Relaxed surfaces of HoAgPb (P63mc)

Miller indices refer to the conventional cell with roughly a = 4.8 Å, c = 7.5 Å. A slab's termination, or an adsorbate's site, needn't be the most stable one. Unless it was free, the lattice is the bulk crystal's, which may come from another functional.

A (10-12) slab (6 Ag, 6 Ho and 6 Pb atoms), relaxed in RPBE with the first 6 atoms held:
18
Lattice="4.8688 0 0 0 11.3417 0 0 0 22.4672" pbc="T T F"
Ag 0 8.083 10.49
Pb 2.434 2.905 11.038
Ho 0 5.073 11.346
Ho 2.434 10.744 11.346
Ag 0 1.367 11.429
Pb 2.434 7.531 11.978
Pb 0 6.181 7.949
Ag 2.434 0.869 8.428
Ho 2.434 8.281 8.606
Ho 0 2.758 8.675
Pb 0 10.642 8.936
Ag 2.434 5.027 9.04
Ag 2.434 5.057 13.45
Ho 0 7.519 13.994
Ho 2.434 2.008 14.115
Pb 0 11.231 14.107
Ag 2.434 9.633 14.17
Pb 0 4.285 14.866

A (10-12) slab (6 Ag, 6 Ho and 6 Pb atoms), relaxed in RPBE with the first 10 atoms held:
18
Lattice="4.8688 0 0 0 11.3417 0 0 0 22.4672" pbc="T T F"
Pb 0 6.181 6.699
Ag 2.434 0.869 7.178
Ho 0 2.758 7.425
Ho 2.434 8.281 7.356
Pb 0 10.642 7.686
Ag 2.434 5.027 7.79
Ag 0 8.083 9.24
Pb 2.434 2.905 9.788
Ho 0 5.073 10.096
Ho 2.434 10.744 10.096
Ag 0 1.281 10.299
Pb 2.434 7.516 10.687
Ag 2.434 5.057 12.197
Ho 0 7.517 12.726
Ho 2.434 1.994 12.866
Ag 2.434 9.606 12.906
Pb 0 11.2 12.961
Pb 0 4.283 13.605

A (10-12) slab (6 Ag, 6 Ho and 6 Pb atoms), relaxed in RPBE with the first 10 atoms held:
18
Lattice="4.8688 0 0 0 11.3417 0 0 0 22.4672" pbc="T T F"
Pb 0 4.285 6.351
Ag 2.434 9.633 7.048
Ho 2.434 2.008 7.102
Pb 0 11.231 7.11
Ho 0 7.519 7.223
Ag 2.434 5.057 7.767
Pb 2.434 7.531 9.24
Ag 0 1.367 9.788
Ho 0 5.073 9.871
Ho 2.434 10.744 9.871
Pb 2.434 2.888 10.25
Ag 0 8.095 10.751
Ag 2.434 5.048 12.194
Pb 0 10.653 12.287
Ho 0 2.763 12.561
Ho 2.434 8.292 12.623
Ag 2.434 0.864 12.807
Pb 0 6.189 13.28

A (10-12) slab with C added as an adsorbate (12 Ag, 1 C, 12 Ho and 12 Pb atoms), relaxed in RPBE with the first 20 atoms held:
37
Lattice="9.7376 0 0 0 11.3417 0 0 0 22.4672" pbc="T T F"
Pb 0 6.181 6.699
Pb 4.869 6.181 6.699
Ag 2.434 0.869 7.178
Ag 7.303 0.869 7.178
Ho 0 2.758 7.425
Ho 4.869 2.758 7.425
Ho 2.434 8.281 7.356
Ho 7.303 8.281 7.356
Pb 0 10.642 7.686
Pb 4.869 10.642 7.686
Ag 2.434 5.027 7.79
Ag 7.303 5.027 7.79
Ag 0 8.083 9.24
Ag 4.869 8.083 9.24
Pb 2.434 2.905 9.788
Pb 7.303 2.905 9.788
Ho 0 5.073 10.096
Ho 4.869 5.073 10.096
Ho 2.434 10.744 10.096
Ho 7.303 10.744 10.096
Ag 0 1.296 10.226
Ag 4.869 1.229 10.286
Pb 2.475 7.479 10.671
Pb 7.262 7.479 10.671
Ag 2.365 5.01 12.292
Ag 7.373 5.01 12.292
C 0 5.451 12.404
Ho 0 7.678 12.613
Ho 4.869 7.609 12.733
Ho 2.847 1.952 12.803
Ho 6.891 1.952 12.803
Ag 2.345 9.678 12.904
Ag 7.392 9.678 12.904
Pb 0 0.145 12.966
Pb 4.869 10.972 13.013
Pb 4.869 4.469 13.745
Pb 0 3.803 13.981

A (10-12) slab with C added as an adsorbate (12 Ag, 1 C, 12 Ho and 12 Pb atoms), relaxed in RPBE with the first 20 atoms held:
37
Lattice="9.7376 0 0 0 11.3417 0 0 0 22.4672" pbc="T T F"
Pb 0 4.285 6.351
Pb 4.869 4.285 6.351
Ag 2.434 9.633 7.048
Ag 7.303 9.633 7.048
Ho 2.434 2.008 7.102
Ho 7.303 2.008 7.102
Pb 0 11.231 7.11
Pb 4.869 11.231 7.11
Ho 0 7.519 7.223
Ho 4.869 7.519 7.223
Ag 2.434 5.057 7.767
Ag 7.303 5.057 7.767
Pb 2.434 7.531 9.24
Pb 7.303 7.531 9.24
Ag 0 1.367 9.788
Ag 4.869 1.367 9.788
Ho 0 5.073 9.871
Ho 4.869 5.073 9.871
Ho 2.434 10.744 9.871
Ho 7.303 10.744 9.871
Pb 2.434 2.921 10.245
Pb 7.303 2.853 10.279
Ag 4.873 8.065 10.716
Ag 9.734 8.065 10.716
Ag 7.303 4.997 12.193
Pb 4.93 10.567 12.268
Pb 9.676 10.567 12.268
Ho 2.434 8.23 12.608
Ho 7.303 8.259 12.63
Ho 0.177 2.688 12.673
Ho 4.691 2.688 12.673
Ag 2.434 4.956 12.654
Ag 7.303 0.812 12.757
C 2.434 2.633 12.751
Ag 2.434 0.395 12.917
Pb 4.913 6.229 13.24
Pb 9.694 6.229 13.24

A (10-12) slab with C added as an adsorbate (12 Ag, 1 C, 12 Ho and 12 Pb atoms), relaxed in RPBE with the first 20 atoms held:
37
Lattice="9.7376 0 0 0 11.3417 0 0 0 22.4672" pbc="T T F"
Pb 0 6.181 6.699
Pb 4.869 6.181 6.699
Ag 2.434 0.869 7.178
Ag 7.303 0.869 7.178
Ho 0 2.758 7.425
Ho 4.869 2.758 7.425
Ho 2.434 8.281 7.356
Ho 7.303 8.281 7.356
Pb 0 10.642 7.686
Pb 4.869 10.642 7.686
Ag 2.434 5.027 7.79
Ag 7.303 5.027 7.79
Ag 0 8.083 9.24
Ag 4.869 8.083 9.24
Pb 2.434 2.905 9.788
Pb 7.303 2.905 9.788
Ho 0 5.073 10.096
Ho 4.869 5.073 10.096
Ho 2.434 10.744 10.096
Ho 7.303 10.744 10.096
Ag 4.871 1.326 10.315
Ag 9.735 1.326 10.315
Pb 2.434 7.276 10.45
Pb 7.303 7.535 10.729
Ag 7.303 5.106 12.24
Ag 2.434 5.187 12.566
Ho 2.434 1.969 12.836
Ho 0.176 7.587 12.801
Ho 4.693 7.587 12.801
Ho 7.303 1.964 12.857
C 2.434 7.646 12.862
Ag 7.303 9.612 12.904
Pb 4.909 11.232 12.947
Pb 9.697 11.232 12.947
Ag 2.434 9.859 13.048
Pb 4.904 4.052 13.415
Pb 9.703 4.052 13.415

A (10-12) slab (12 Ag, 12 Ho and 12 Pb atoms), relaxed in RPBE with the first 20 atoms held:
36
Lattice="9.7376 0 0 0 11.3417 0 0 0 22.4672" pbc="T T F"
Pb 0 4.285 6.351
Pb 4.869 4.285 6.351
Ag 2.434 9.633 7.048
Ag 7.303 9.633 7.048
Ho 2.434 2.008 7.102
Ho 7.303 2.008 7.102
Pb 0 11.231 7.11
Pb 4.869 11.231 7.11
Ho 0 7.519 7.223
Ho 4.869 7.519 7.223
Ag 2.434 5.057 7.767
Ag 7.303 5.057 7.767
Pb 2.434 7.531 9.24
Pb 7.303 7.531 9.24
Ag 0 1.367 9.788
Ag 4.869 1.367 9.788
Ho 0 5.073 9.871
Ho 4.869 5.073 9.871
Ho 2.434 10.744 9.871
Ho 7.303 10.744 9.871
Pb 2.434 2.878 10.259
Pb 7.303 2.88 10.256
Ag 0 8.093 10.756
Ag 4.869 8.093 10.756
Ag 2.434 5.083 12.155
Ag 7.303 5.077 12.162
Pb 4.87 10.651 12.294
Pb 9.736 10.651 12.294
Ho 0.001 2.768 12.563
Ho 4.868 2.768 12.563
Ho 2.434 8.315 12.631
Ho 7.303 8.312 12.63
Ag 2.434 0.869 12.794
Ag 7.303 0.871 12.799
Pb 0.001 6.184 13.285
Pb 4.868 6.184 13.285
